Relaxed surfaces of Zr5N6 (Cmcm)

Miller indices refer to the conventional cell with roughly a = 3.2 Å, b = 10.5 Å, c = 16.2 Å. A slab's termination, or an adsorbate's site, needn't be the most stable one. Unless it was free, the lattice is the bulk crystal's, which may come from another functional.

A (001) slab (12 N and 10 Zr atoms), relaxed in r2SCAN with the first 8 atoms held:
22
Lattice="3.1472 0 0 1.5736 5.3234 0 0 0 29.7639" pbc="T T F"
Zr 1.574 3.894 12.285
N 3.147 2.439 12.901
Zr 1.574 1.103 13.757
N 1.574 4.883 14.211
N 1.574 2.218 15.553
Zr 3.147 3.77 15.553
N 1.574 4.883 16.894
Zr 1.574 1.103 17.348
N 3.147 3.174 7.575
Zr 1.574 1.979 8.075
N 3.147 0.475 8.803
Zr 3.147 4.343 9.298
N 1.574 2.889 10.077
Zr 3.147 1.427 10.854
N 1.573 0.008 11.568
N 3.147 2.415 18.203
Zr 1.574 3.865 18.799
N 1.573 0.012 19.609
Zr 3.147 1.453 20.421
N 1.574 2.912 20.886
Zr 3.147 4.403 21.618
N 3.147 0.266 22.126

A (001) slab (24 N and 20 Zr atoms), relaxed in r2SCAN:
44
Lattice="3.1472 0 0 0 10.6467 0 0 0 31.1052" pbc="T T F"
N 1.574 8.352 7.536
Zr 0 7.167 8.081
N 1.574 5.628 8.742
N 0 0.365 8.944
Zr 1.574 9.713 9.09
Zr 0 4.357 9.613
N 0 8.172 10.063
N 1.574 2.916 10.241
Zr 0 1.405 10.675
Zr 1.574 6.708 10.844
N 1.574 0.009 11.514
N 0 5.31 11.618
Zr 0 9.198 12.183
Zr 1.574 3.869 12.344
N 0 2.398 12.924
N 1.574 7.785 12.917
Zr 0 6.389 13.715
Zr 1.574 1.092 13.778
N 0 10.181 14.139
N 1.574 4.866 14.282
N 0 7.509 15.54
Zr 1.574 9.054 15.483
N 1.574 2.185 15.566
Zr 0 3.731 15.622
N 0 10.189 16.823
N 1.574 4.858 16.966
Zr 0 6.415 17.327
Zr 1.574 1.066 17.391
N 0 2.461 18.188
N 1.574 7.722 18.182
Zr 0 9.192 18.761
Zr 1.574 3.875 18.922
N 1.574 10.634 19.488
N 0 5.332 19.591
Zr 0 1.385 20.261
Zr 1.574 6.728 20.43
N 0 8.24 20.864
N 1.574 2.849 21.042
Zr 1.574 9.681 21.493
Zr 0 4.39 22.015
N 1.574 5.688 22.161
N 0 0.304 22.363
Zr 1.574 1.843 23.024
N 0 3.028 23.569

A (130) slab (60 N and 50 Zr atoms), relaxed in r2SCAN:
110
Lattice="7.115 0 0 0 16.1052 0 0 0 27.3617" pbc="T T F"
N 2.26 12.079 7.608
Zr 0.111 12.079 8.05
N 5.366 10.734 8.244
N 5.366 13.424 8.244
Zr 3.165 10.339 8.336
Zr 3.165 13.819 8.336
N 1.136 9.439 8.605
N 1.136 14.719 8.605
Zr 6.119 8.888 8.831
Zr 6.119 15.27 8.831
N 3.987 8.068 8.952
N 3.987 16.09 8.952
Zr 1.88 0.682 9.268
Zr 1.88 7.371 9.268
N 6.83 1.237 9.388
N 6.83 6.816 9.388
Zr 4.837 2.128 9.723
Zr 4.837 5.925 9.723
N 2.584 2.577 9.886
N 2.584 5.475 9.886
N 0.231 12.079 10.015
Zr 5.08 12.079 10.109
N 5.735 4.026 10.171
Zr 0.84 4.026 10.373
N 3.255 10.746 10.419
N 3.255 13.412 10.419
Zr 1.125 10.236 10.703
Zr 1.125 13.922 10.703
N 6.145 9.437 10.879
N 6.145 14.721 10.879
Zr 4.019 8.788 11.151
Zr 4.019 15.37 11.151
N 1.887 8.068 11.286
N 1.887 16.09 11.286
Zr 6.91 0.736 11.573
Zr 6.91 7.317 11.573
N 4.802 1.434 11.678
N 4.802 6.619 11.678
Zr 2.718 2.193 12.04
Zr 2.718 5.859 12.04
N 0.531 2.712 12.17
N 0.531 5.341 12.17
N 5.25 12.079 12.289
Zr 3.042 12.079 12.477
Zr 5.756 4.026 12.582
N 3.585 4.026 12.71
N 1.188 10.755 12.879
N 1.188 13.403 12.879
Zr 6.1 10.285 12.983
Zr 6.1 13.873 12.983
N 4.031 9.505 13.227
N 4.031 14.653 13.227
Zr 1.938 8.78 13.468
Zr 1.938 15.378 13.468
N 6.922 0 13.681
N 6.922 8.053 13.681
Zr 4.79 0.727 13.894
Zr 4.79 7.325 13.894
N 2.697 1.453 14.135
N 2.697 6.6 14.135
Zr 0.628 2.232 14.379
Zr 0.628 5.82 14.379
N 5.54 2.702 14.483
N 5.54 5.35 14.483
N 3.144 12.079 14.651
Zr 0.972 12.079 14.78
Zr 3.686 4.026 14.884
N 1.479 4.026 15.073
N 6.197 10.764 15.192
N 6.197 13.393 15.192
Zr 4.01 10.246 15.321
Zr 4.01 13.912 15.321
N 1.927 9.486 15.684
N 1.927 14.671 15.684
Zr 6.933 8.788 15.789
Zr 6.933 15.369 15.789
N 4.842 0.015 16.075
N 4.842 8.038 16.075
Zr 2.709 0.735 16.211
Zr 2.709 7.317 16.211
N 0.584 1.384 16.483
N 0.584 6.669 16.483
Zr 5.603 2.183 16.659
Zr 5.603 5.869 16.659
N 3.474 2.694 16.942
N 3.474 5.359 16.942
Zr 5.889 12.079 16.988
N 0.993 12.079 17.191
Zr 1.649 4.026 17.253
N 6.498 4.026 17.347
N 4.144 10.63 17.475
N 4.144 13.528 17.475
Zr 1.892 10.18 17.639
Zr 1.892 13.978 17.639
N 7.013 9.289 17.974
N 7.013 14.869 17.974
Zr 4.849 8.734 18.094
Zr 4.849 15.424 18.094
N 2.741 0.015 18.41
N 2.741 8.037 18.41
Zr 0.609 0.836 18.531
Zr 0.609 7.217 18.531
N 5.592 1.386 18.756
N 5.592 6.666 18.756
Zr 3.563 2.286 19.025
Zr 3.563 5.766 19.025
N 1.363 2.681 19.117
N 1.363 5.371 19.117
Zr 6.618 4.026 19.312
N 4.468 4.026 19.754

A (025) slab (48 N and 40 Zr atoms), relaxed in r2SCAN with the first 36 atoms held:
88
Lattice="3.1472 0 0 1.5736 31.11 0 0 0 25.9371" pbc="T T F"
N 3.147 16.451 10.947
N 3.147 19.593 11.317
Zr 1.574 18.007 11.357
Zr 1.574 14.805 11.519
Zr 1.574 21.157 11.543
Zr 1.574 2.842 11.593
Zr 3.147 5.77 11.645
Zr 1.574 8.665 11.623
N 3.147 22.773 11.634
Zr 3.147 11.593 11.674
Zr 1.574 24.388 11.725
Zr 1.574 30.74 11.749
Zr 1.574 27.538 11.91
N 3.147 25.952 11.951
N 3.147 29.094 12.32
N 1.574 0.958 12.552
N 3.147 3.927 12.781
N 1.574 6.697 12.925
N 3.147 9.495 13.012
N 1.574 12.293 13.098
N 3.147 15.063 13.242
N 1.574 18.031 13.471
N 1.574 21.006 13.703
Zr 3.147 22.561 14.113
N 1.574 24.147 14.073
Zr 3.147 7.397 14.349
Zr 3.147 19.36 14.275
Zr 3.147 25.711 14.299
Zr 1.574 10.325 14.401
Zr 3.147 13.219 14.378
Zr 1.574 16.147 14.43
N 1.574 27.327 14.39
Zr 1.574 4.185 14.505
Zr 3.147 28.943 14.48
Zr 1.574 0.983 14.666
N 1.574 30.507 14.707
N 3.147 0.131 7.809
N 1.574 3.169 7.883
N 3.147 6.107 8.006
N 1.574 9.119 8.091
N 1.574 12.06 8.303
Zr 1.574 1.261 8.613
Zr 3.147 13.42 8.615
N 1.574 15.11 8.573
Zr 3.147 4.147 8.711
Zr 1.574 7.134 8.736
Zr 3.147 10.255 8.736
Zr 3.147 16.588 8.872
N 1.574 18.179 8.928
Zr 1.574 29.621 8.979
Zr 3.147 19.797 9.114
N 1.574 21.343 9.103
Zr 3.147 22.902 9.415
N 1.574 24.498 9.369
Zr 3.147 26.069 9.655
N 1.574 27.53 9.65
N 3.147 30.461 10.089
N 3.147 2.148 10.235
N 1.574 4.941 10.413
N 3.147 7.76 10.487
N 1.574 10.542 10.621
N 3.147 13.47 10.71
N 3.147 2.559 15.121
N 3.147 5.525 15.319
N 1.574 8.453 15.407
N 3.147 11.256 15.555
N 1.574 14.1 15.659
N 3.147 16.915 15.805
N 1.574 19.706 16.033
N 3.147 22.549 16.325
Zr 1.574 24.05 16.385
Zr 1.574 27.199 16.609
N 3.147 25.598 16.653
N 3.147 28.758 16.928
Zr 1.574 30.303 16.911
N 1.574 0.809 17.107
Zr 3.147 20.673 17.056
Zr 3.147 2.404 17.181
Zr 1.574 17.644 17.157
Zr 3.147 8.724 17.288
Zr 1.574 11.847 17.295
Zr 3.147 14.817 17.324
Zr 3.147 5.567 17.415
N 1.574 3.89 17.486
N 1.574 6.945 17.725
N 1.574 9.881 17.935
N 3.147 12.898 18.043
N 1.574 15.9 18.121
